Relaxed structures: P42/nmc HfO2(001) on P-421m BaSe3(001)

4 cells of HfO2(001) on 1 of BaSe3(001), with [010] along [100]; the film is strained by +2.5% and +2.5% in the plane and −0.9% along its normal. The learned potential PET-MAD placed the film on the substrate, for up to three pairs of terminations. DFT then relaxed up to 6 Å on each side of the interface, with the rest of the substrate held and the rest of the film rigid, and the same atoms of each slab alone.

The interface (12 Ba, 28 Hf, 56 O and 36 Se atoms), relaxed in r2SCAN+rVV10:
132
Lattice="7.3075 0 0 0 7.3075 0 0 0 57.6" pbc="T T F"
Se 5.935 2.296 7.059
Se 1.35 5.029 7.069
Se 7.296 3.659 8.449
Ba 7.306 0.019 8.983
Ba 3.65 3.667 8.98
Se 3.659 0.01 9.833
Se 2.22 1.436 11.07
Se 5.088 5.875 11.062
Se 5.886 2.237 11.235
Se 1.414 5.074 11.232
Se 0 3.654 12.537
Ba 0 0 13.261
Ba 3.654 3.654 13.261
Se 3.654 0 13.986
Se 2.256 1.397 15.317
Se 5.051 5.91 15.317
Se 5.91 2.256 15.434
Se 1.397 5.051 15.434
Se 0 3.654 16.765
Ba 0 0 17.49
Ba 3.654 3.654 17.49
Se 3.654 0 18.214
Se 2.256 1.397 19.546
Se 5.051 5.91 19.546
Se 5.91 2.256 19.662
Se 1.397 5.051 19.662
Se 0 3.654 20.994
Ba 0 0 21.718
Ba 3.654 3.654 21.718
Se 3.654 0 22.443
Se 2.256 1.397 23.775
Se 5.051 5.91 23.775
Se 5.91 2.256 23.891
Se 1.397 5.051 23.891
Se 0 3.654 25.223
Ba 0 0 25.947
Ba 3.654 3.654 25.947
Se 3.683 7.295 26.601
Se 5.062 5.827 27.865
Se 2.309 1.382 28.002
Se 5.962 2.253 28
Se 1.402 5.121 28.304
Se 0.075 3.492 29.443
Ba 3.731 3.675 30.077
Se 5.322 0.142 30.438
Ba 1.289 0.071 30.889
Se 5.67 5.53 31.799
Se 5.669 2.032 31.862
O 3.311 0.025 33.127
O 3.392 3.682 33.115
O 0.381 0.204 33.23
O 0.236 3.885 33.258
Hf 3.673 5.46 34.05
Hf 3.679 1.796 34.054
Hf 0.024 2.093 34.136
Hf 0.017 5.723 34.141
O 5.492 1.934 35.004
O 1.868 1.971 34.995
O 1.862 5.579 35
O 5.481 5.609 35.004
O 3.705 0.22 35.715
O 3.714 3.868 35.714
O 0.027 0.092 35.763
O 0.021 3.737 35.782
Hf 1.839 0.211 36.645
Hf 1.845 3.864 36.641
Hf 5.476 0.229 36.666
Hf 5.473 3.882 36.673
O 2.125 2.033 37.595
O 5.768 2.039 37.614
O 2.125 5.693 37.595
O 5.77 5.693 37.612
O 0.549 0.215 38.38
O 4.184 0.21 38.378
O 0.559 3.869 38.383
O 4.179 3.865 38.38
Hf 0.837 2.04 39.341
Hf 4.491 2.04 39.341
Hf 0.837 5.694 39.341
Hf 4.491 5.694 39.341
O 2.664 2.041 40.354
O 6.317 2.041 40.354
O 2.664 5.694 40.354
O 6.317 5.694 40.354
O 0.839 0.213 40.881
O 4.493 0.213 40.881
O 0.839 3.867 40.881
O 4.493 3.867 40.881
Hf 2.665 0.212 41.895
Hf 6.319 0.212 41.895
Hf 2.665 3.866 41.895
Hf 6.319 3.866 41.895
O 2.667 2.04 42.908
O 6.32 2.04 42.908
O 2.667 5.694 42.908
O 6.32 5.694 42.908
O 0.837 0.212 43.436
O 4.49 0.212 43.436
O 0.837 3.866 43.436
O 4.49 3.866 43.436
Hf 0.837 2.04 44.448
Hf 4.491 2.04 44.448
Hf 0.837 5.694 44.448
Hf 4.491 5.694 44.448
O 2.664 2.044 45.429
O 6.318 2.044 45.429
O 2.664 5.697 45.429
O 6.318 5.697 45.429
O 0.839 0.212 46.069
O 4.493 0.212 46.069
O 0.839 3.866 46.069
O 4.493 3.866 46.069
Hf 2.663 0.201 47.036
Hf 6.316 0.201 47.036
Hf 2.663 3.854 47.036
Hf 6.316 3.854 47.036
O 2.688 2.029 47.97
O 6.342 2.029 47.97
O 2.688 5.683 47.97
O 6.342 5.683 47.97
O 0.876 0.201 48.76
O 4.53 0.201 48.76
O 0.876 3.855 48.76
O 4.53 3.855 48.76
Hf 0.876 2.028 49.644
Hf 4.53 2.028 49.644
Hf 0.876 5.682 49.644
Hf 4.53 5.682 49.644
O 2.703 2.03 50.548
O 6.357 2.03 50.548
O 2.703 5.684 50.548
O 6.357 5.684 50.548

The strained slab of P42/nmc HfO2(001) alone (28 Hf and 56 O atoms), relaxed in r2SCAN+rVV10:
84
Lattice="7.3075 0 0 0 7.3075 0 0 0 30.72" pbc="T T F"
O 0.064 0.246 6.674
O 3.724 0.848 6.679
O 0.064 3.9 6.674
O 3.725 4.501 6.68
Hf 3.725 2.721 7.55
Hf 3.725 6.375 7.549
Hf 0.067 2.018 7.568
Hf 0.067 5.672 7.569
O 1.889 2.414 8.405
O 5.559 2.408 8.411
O 1.889 6.067 8.405
O 5.558 6.062 8.411
O 3.736 0.306 9.322
O 0.082 0.604 9.301
O 3.736 3.959 9.323
O 0.081 4.259 9.302
Hf 1.856 0.198 10.177
Hf 5.547 0.186 10.19
Hf 5.548 3.839 10.191
Hf 1.856 3.852 10.176
O 2.118 2.039 11.112
O 5.779 2.045 11.118
O 2.119 5.692 11.112
O 5.779 5.699 11.118
O 0.526 0.196 11.893
O 4.208 0.21 11.905
O 0.525 3.85 11.893
O 4.208 3.863 11.906
Hf 0.824 2.031 12.857
Hf 4.478 2.031 12.857
Hf 0.824 5.685 12.857
Hf 4.478 5.685 12.857
O 2.651 2.031 13.87
O 6.304 2.031 13.87
O 2.651 5.685 13.87
O 6.304 5.685 13.87
O 0.826 0.204 14.398
O 4.48 0.204 14.398
O 0.826 3.857 14.398
O 4.48 3.857 14.398
Hf 2.652 0.203 15.411
Hf 6.306 0.203 15.411
Hf 2.652 3.856 15.411
Hf 6.306 3.856 15.411
O 2.654 2.03 16.424
O 6.307 2.03 16.424
O 2.654 5.684 16.424
O 6.307 5.684 16.424
O 0.823 0.203 16.952
O 4.477 0.203 16.952
O 0.823 3.857 16.952
O 4.477 3.857 16.952
Hf 0.824 2.031 17.964
Hf 4.478 2.031 17.964
Hf 0.824 5.685 17.964
Hf 4.478 5.685 17.964
O 2.651 2.034 18.945
O 6.305 2.034 18.945
O 2.651 5.688 18.945
O 6.305 5.688 18.945
O 0.826 0.203 19.586
O 4.48 0.203 19.586
O 0.826 3.857 19.586
O 4.48 3.857 19.586
Hf 2.649 0.191 20.552
Hf 6.303 0.191 20.552
Hf 2.649 3.845 20.552
Hf 6.303 3.845 20.552
O 2.675 2.02 21.486
O 6.329 2.02 21.486
O 2.675 5.674 21.486
O 6.329 5.674 21.486
O 0.863 0.192 22.276
O 4.517 0.192 22.276
O 0.863 3.846 22.276
O 4.517 3.846 22.276
Hf 0.863 2.019 23.16
Hf 4.517 2.019 23.16
Hf 0.863 5.673 23.16
Hf 4.517 5.673 23.16
O 2.69 2.021 24.064
O 6.344 2.021 24.064
O 2.69 5.675 24.064
O 6.344 5.675 24.064
